Relaxed crystal structures

BaMn2V2O8 (I41/acd), relaxed in r2SCAN+U:
{"group": "I4_1/acd", "origin": 2, "cell": {"a": 12.613, "c": 8.651}, "sites": [["Ba", "8a", 0, 0.25, 0.375], ["Mn", "16f", 0.1688, 0.4188, 0.125], ["V", "16e", 0.0788, 0, 0.25], ["O", "32g", 0.0015, 0.0879, 0.657], ["O", "32g", 0.1554, 0.0722, 0.3796]]}

Ba2V2O7 (P-1), relaxed in r2SCAN+U:
{"group": "P-1", "cell": {"a": 7.339, "b": 7.346, "c": 13.575, "alpha": 80.77, "beta": 87.6, "gamma": 89.65}, "sites": [["Ba", "2i", 0.0858, 0.3311, 0.1575], ["Ba", "2i", 0.2292, 0.741, 0.3449], ["Ba", "2i", 0.3306, 0.2846, 0.8581], ["Ba", "2i", 0.3605, 0.8707, 0.6416], ["V", "2i", 0.1573, 0.8095, 0.0841], ["V", "2i", 0.1717, 0.1962, 0.4133], ["V", "2i", 0.2301, 0.4012, 0.6035], ["V", "2i", 0.4334, 0.8028, 0.8941], ["O", "2i", 0.0051, 0.3231, 0.9541], ["O", "2i", 0.0074, 0.1197, 0.3478], ["O", "2i", 0.0563, 0.9521, 0.1535], ["O", "2i", 0.091, 0.2856, 0.5248], ["O", "2i", 0.0934, 0.4419, 0.701], ["O", "2i", 0.2909, 0.663, 0.1585], ["O", "2i", 0.295, 0.3527, 0.3357], ["O", "2i", 0.2978, 0.9229, 0.9781], ["O", "2i", 0.2995, 0.6677, 0.8361], ["O", "2i", 0.3143, 0.0166, 0.4473], ["O", "2i", 0.3131, 0.5981, 0.5392], ["O", "2i", 0.3973, 0.2602, 0.6536], ["O", "2i", 0.397, 0.3169, 0.0477], ["O", "2i", 0.4802, 0.0326, 0.1959]]}

BaMg2V2O8 (I41/acd), relaxed in r2SCAN+U:
{"group": "I4_1/acd", "origin": 2, "cell": {"a": 12.415, "c": 8.457}, "sites": [["Ba", "8a", 0, 0.25, 0.375], ["Mg", "16f", 0.168, 0.418, 0.125], ["V", "16e", 0.0809, 0, 0.25], ["O", "32g", 0.0017, 0.0871, 0.654], ["O", "32g", 0.1589, 0.073, 0.3825]]}
